Relaxed structures: P-31m SrSb2O6(11-20) on P-3m1 SrMg2N2(0001)

2 cells of SrSb2O6(11-20) on 9 of SrMg2N2(0001), with [1-101] along [11-20]; the film is strained by +2.2% and +1.1% in the plane and −1.3% along its normal. The learned potential PET-MAD placed the film on the substrate, for up to three pairs of terminations. DFT then relaxed up to 6 Å on each side of the interface, with the rest of the substrate held and the rest of the film rigid, and the same atoms of each slab alone.

The interface (54 Mg, 54 N, 84 O, 28 Sb and 41 Sr atoms), relaxed in r2SCAN+rVV10:
261
Lattice="10.808 0 0 -5.404 9.36 0 0 0 50.4" pbc="T T F"
Mg 1.801 1.041 7.026
Mg 5.403 1.041 7.026
Mg 9.006 1.041 7.026
Mg -0.001 4.161 7.026
Mg 3.602 4.161 7.026
Mg 7.205 4.161 7.026
Mg -1.802 7.281 7.026
Mg 1.801 7.281 7.026
Mg 5.403 7.281 7.026
N 0 2.079 7.61
N 3.602 2.079 7.61
N 7.205 2.079 7.61
N -1.802 5.199 7.61
N 1.801 5.199 7.61
N 5.404 5.199 7.61
N -3.603 8.319 7.61
N 0 8.319 7.61
N 3.602 8.319 7.61
Sr 0.009 0.006 9.379
Sr 3.612 0.006 9.379
Sr 7.214 0.006 9.379
Sr -1.792 3.126 9.379
Sr 1.81 3.126 9.379
Sr 5.413 3.126 9.379
Sr -3.594 6.246 9.379
Sr 0.009 6.246 9.379
Sr 3.612 6.246 9.379
N 1.803 1.04 11.17
N 5.406 1.04 11.17
N 9.009 1.04 11.17
N 0.002 4.16 11.17
N 3.605 4.16 11.17
N 7.207 4.16 11.17
N -1.799 7.28 11.17
N 1.803 7.28 11.17
N 5.406 7.28 11.17
Mg 0 2.08 11.72
Mg 3.603 2.08 11.72
Mg 7.205 2.08 11.72
Mg -1.801 5.2 11.72
Mg 1.801 5.2 11.72
Mg 5.404 5.2 11.72
Mg -3.603 8.32 11.72
Mg 0 8.32 11.72
Mg 3.603 8.32 11.72
Mg 1.801 1.04 13.374
Mg 5.404 1.04 13.374
Mg 9.007 1.04 13.374
Mg 0 4.16 13.374
Mg 3.603 4.16 13.374
Mg 7.205 4.16 13.374
Mg -1.801 7.28 13.374
Mg 1.801 7.28 13.374
Mg 5.404 7.28 13.374
N 0 2.08 13.935
N 3.603 2.08 13.935
N 7.205 2.08 13.935
N -1.801 5.2 13.935
N 1.801 5.2 13.935
N 5.404 5.2 13.935
N -3.603 8.32 13.935
N 0 8.32 13.935
N 3.603 8.32 13.935
Sr 0 0 15.714
Sr 3.603 0 15.714
Sr 7.205 0 15.714
Sr -1.801 3.12 15.714
Sr 1.801 3.12 15.714
Sr 5.404 3.12 15.714
Sr -3.603 6.24 15.714
Sr 0 6.24 15.714
Sr 3.603 6.24 15.714
N 1.801 1.04 17.493
N 5.404 1.04 17.493
N 9.007 1.04 17.493
N 0 4.16 17.493
N 3.603 4.16 17.493
N 7.205 4.16 17.493
N -1.801 7.28 17.493
N 1.801 7.28 17.493
N 5.404 7.28 17.493
Mg 0 2.08 18.054
Mg 3.603 2.08 18.054
Mg 7.205 2.08 18.054
Mg -1.801 5.2 18.054
Mg 1.801 5.2 18.054
Mg 5.404 5.2 18.054
Mg -3.603 8.32 18.054
Mg 0 8.32 18.054
Mg 3.603 8.32 18.054
Mg 5.398 1.035 19.675
Mg 1.81 1.129 19.734
Mg 9.007 1.13 19.726
Mg 1.764 7.248 19.69
Mg -1.759 7.288 19.733
Mg 5.412 7.298 19.7
Mg 3.511 4.078 19.75
Mg 7.27 4.111 19.762
Mg 0.032 4.093 19.927
N -0.009 2.023 20.227
N 3.656 2.051 20.201
N 7.179 2.059 20.243
N -3.594 8.334 20.24
N 0.007 8.325 20.243
N 3.603 8.304 20.249
N -1.783 5.213 20.336
N 1.804 5.247 20.285
N 5.387 5.18 20.268
Sr 1.811 9.323 21.813
Sr 3.646 6.105 21.895
Sr -3.586 6.288 21.917
Sr -0.027 0.101 21.954
Sr 3.552 0.142 21.974
Sr 5.383 3.044 22.006
Sr -0.05 6.276 22.273
Sr 8.936 3.193 22.909
N 5.544 0.937 23.341
N 5.398 7.19 23.386
N -2.007 7.472 23.522
N 9.164 0.848 23.746
Sr 1.845 3.264 23.875
N 4.168 3.744 24.142
Mg 3.762 8.114 24.244
N 1.651 7.907 24.316
Mg -3.798 8.158 24.317
N -0.432 4.848 24.372
Mg -0.429 8.503 24.39
Mg 7.299 0.707 24.506
N 7.238 4.368 24.622
Mg 5.335 5.38 24.609
N 1.602 0.889 24.735
Mg -2.195 5.936 24.886
Mg 4.891 1.979 24.99
Mg -0.378 1.242 25.347
Mg 1.994 6.443 25.69
O 4.249 0.227 25.895
O 4.02 6.362 25.853
O 6.697 1.784 25.999
O 1.736 4.471 25.957
O -1.157 2.797 26.287
O -3.659 7.738 26.317
Sb 7.646 3.473 26.404
Sb -0.175 4.581 26.354
Sb 2.375 0.374 26.551
Sb 4.995 8.073 26.691
O -2.05 5.205 26.867
O 0.459 6.548 27.212
O 0.476 0.557 27.33
Sr 3.706 4.327 27.269
Sr 0.768 9.021 27.377
O 2.895 2.088 27.492
O 6.072 4.125 27.516
O 3.156 8.521 27.615
O 7.957 2.664 28.279
O 0.262 4.219 28.294
O -2.293 9.056 28.342
O 5.198 7.158 28.411
O 5.461 1.284 28.805
O 2.724 5.8 28.805
Sr -3.173 6.756 28.927
Sb 0.777 5.93 29.132
Sb 3.533 1.416 29.246
Sr -0.578 2.062 29.165
Sb 6.273 3.044 29.207
Sb 3.435 7.583 29.304
O 4.288 3.278 29.685
O 1.451 7.798 29.694
O -0.94 6.312 30.062
O 1.798 1.726 30.169
O 6.829 4.675 30.19
O 4.035 9.264 30.199
O 3.893 0.438 30.93
O 6.919 2.19 30.884
O 1.14 5.047 30.878
O 4.151 6.825 30.965
O -1.36 3.608 31.194
O -4.062 8.288 31.194
Sb 2.128 0.667 31.828
Sb 7.558 3.804 31.831
Sr 3.493 4.573 31.831
Sb -0.574 5.347 31.828
Sb 4.856 8.484 31.831
Sr 0.791 9.253 31.831
O 0.237 0.862 32.464
O -2.466 5.542 32.464
O 2.769 2.309 32.796
O 5.826 4.094 32.804
O 0.067 6.989 32.796
O 3.124 8.774 32.804
O 7.915 2.718 33.465
O 0.158 4.502 33.473
O 5.213 7.398 33.465
O -2.544 9.182 33.473
O 5.395 1.268 33.803
O 2.693 5.948 33.803
Sb 3.505 1.464 34.44
Sr -0.56 2.233 34.44
Sb 6.181 3.007 34.437
Sb 0.803 6.144 34.44
Sr -3.262 6.913 34.44
Sb 3.479 7.687 34.437
O 4.289 3.202 35.073
O 1.587 7.882 35.073
O 1.773 1.754 35.413
O 6.822 4.649 35.404
O -0.929 6.434 35.413
O 4.12 9.329 35.404
O 3.862 0.378 36.074
O 6.913 2.162 36.082
O 1.16 5.058 36.074
O 4.211 6.842 36.082
O -1.36 3.608 36.411
O -4.062 8.288 36.411
Sb 2.128 0.667 37.046
Sb 7.558 3.804 37.048
Sr 3.493 4.573 37.048
Sb -0.574 5.347 37.046
Sb 4.856 8.484 37.048
Sr 0.791 9.253 37.048
O 0.237 0.862 37.681
O -2.466 5.542 37.681
O 2.769 2.309 38.013
O 5.826 4.094 38.021
O 0.067 6.989 38.013
O 3.124 8.774 38.021
O 7.908 2.748 38.709
O 0.17 4.515 38.706
O 5.207 7.428 38.709
O -2.532 9.195 38.706
O 5.413 1.258 39.106
O 2.711 5.939 39.106
Sb 3.495 1.479 39.671
Sb 6.175 3.034 39.674
Sb 0.793 6.159 39.671
Sb 3.473 7.714 39.674
Sr -0.641 2.377 39.791
Sr -3.343 7.057 39.791
O 4.275 3.221 40.305
O 1.573 7.901 40.305
O 9.395 0.111 40.483
O 1.709 1.906 40.471
O 6.693 4.791 40.483
O -0.993 6.586 40.471
O 3.671 0.479 41.391
O 6.956 2.377 41.392
O 0.969 5.159 41.391
O 4.254 7.057 41.392
O -1.513 3.894 42.047
O -4.215 8.574 42.047
Sb 1.891 1.098 42.24
Sb 7.312 4.225 42.248
Sb -0.811 5.778 42.24
Sb 4.61 8.905 42.248
Sr 3.547 4.5 42.308
Sr 0.845 9.18 42.308
O -0.049 1.358 42.596
O -2.751 6.038 42.596
O 2.658 2.409 43.305
O 5.799 4.208 43.319
O -0.044 7.089 43.305
O 3.097 8.888 43.319

The strained slab of P-31m SrSb2O6(11-20) alone (84 O, 28 Sb and 14 Sr atoms), relaxed in r2SCAN+rVV10:
126
Lattice="10.808 0 0 -5.404 9.36 0 0 0 32" pbc="T T F"
O 3.914 0.196 7.153
O 7.075 2.022 7.155
O 1.212 4.876 7.153
O 4.373 6.702 7.155
O -1.028 3.046 7.962
O -3.73 7.726 7.962
Sb 2.407 0.198 8.217
Sb 7.827 3.329 8.219
Sr 3.477 4.604 8.166
Sb -0.295 4.878 8.217
Sb 5.126 8.009 8.219
Sr 0.775 9.284 8.166
O 0.425 0.532 8.35
O -2.277 5.212 8.35
O 2.726 2.06 9.038
O 6.056 3.986 9.039
O 0.023 6.741 9.038
O 3.354 8.666 9.039
O 7.974 2.535 9.996
O 0.321 4.354 9.994
O 5.272 7.215 9.997
O -2.381 9.034 9.994
O 5.41 1.26 10.126
O 2.707 5.94 10.126
Sr -0.458 2.059 10.598
Sr -3.16 6.739 10.598
Sb 3.52 1.448 10.765
Sb 6.189 2.993 10.766
Sb 0.818 6.128 10.765
Sb 3.487 7.673 10.766
O 4.26 3.247 11.261
O 1.558 7.927 11.261
O 1.782 1.716 11.71
O 6.826 4.631 11.712
O -0.92 6.396 11.71
O 4.124 9.311 11.712
O 3.904 0.475 12.451
O 6.831 2.175 12.455
O 1.202 5.155 12.451
O 4.129 6.856 12.455
O -1.353 3.601 12.735
O -4.055 8.281 12.735
Sb 2.135 0.66 13.37
Sb 7.565 3.797 13.373
Sr 3.5 4.567 13.372
Sb -0.567 5.34 13.37
Sb 4.863 8.477 13.373
Sr 0.798 9.247 13.372
O 0.244 0.855 14.006
O -2.458 5.535 14.006
O 2.776 2.302 14.337
O 5.833 4.087 14.345
O 0.074 6.982 14.337
O 3.131 8.767 14.345
O 7.922 2.711 15.006
O 0.165 4.495 15.014
O 5.22 7.391 15.006
O -2.537 9.175 15.014
O 5.402 1.261 15.344
O 2.7 5.941 15.344
Sb 3.512 1.457 15.981
Sr -0.553 2.227 15.981
Sb 6.188 3 15.978
Sb 0.81 6.137 15.981
Sr -3.255 6.907 15.981
Sb 3.486 7.68 15.978
O 4.297 3.195 16.614
O 1.595 7.875 16.614
O 6.829 4.642 16.946
O 4.127 9.322 16.946
O 1.781 1.747 16.954
O -0.922 6.427 16.954
O 3.869 0.371 17.615
O 6.92 2.155 17.623
O 1.167 5.051 17.615
O 4.218 6.835 17.623
O -1.353 3.601 17.953
O -4.055 8.281 17.953
Sb 2.135 0.66 18.587
Sb 7.565 3.797 18.59
Sr 3.5 4.567 18.59
Sb -0.567 5.34 18.587
Sb 4.863 8.477 18.59
Sr 0.798 9.247 18.59
O 0.244 0.855 19.223
O -2.458 5.535 19.223
O 2.776 2.302 19.554
O 5.833 4.087 19.562
O 0.074 6.982 19.554
O 3.131 8.767 19.562
O 0.177 4.508 20.247
O -2.525 9.188 20.247
O 7.916 2.741 20.25
O 5.214 7.421 20.25
O 5.42 1.252 20.647
O 2.718 5.932 20.647
Sb 3.502 1.473 21.212
Sb 6.182 3.027 21.216
Sb 0.8 6.153 21.212
Sb 3.48 7.707 21.216
Sr -0.634 2.37 21.332
Sr -3.336 7.05 21.332
O 4.282 3.215 21.847
O 1.58 7.894 21.847
O 9.402 0.104 22.025
O 1.716 1.899 22.012
O 6.7 4.784 22.025
O -0.986 6.579 22.012
O 3.678 0.472 22.932
O 6.963 2.37 22.934
O 0.976 5.152 22.932
O 4.261 7.05 22.934
O -1.506 3.887 23.588
O -4.208 8.567 23.588
Sb 1.898 1.091 23.782
Sb 7.319 4.219 23.79
Sr 3.554 4.493 23.849
Sb -0.804 5.771 23.782
Sb 4.617 8.899 23.79
Sr 0.852 9.173 23.849
O -0.042 1.351 24.138
O -2.744 6.031 24.138
O 2.665 2.402 24.846
O -0.037 7.082 24.846
O 5.806 4.201 24.86
O 3.104 8.881 24.86
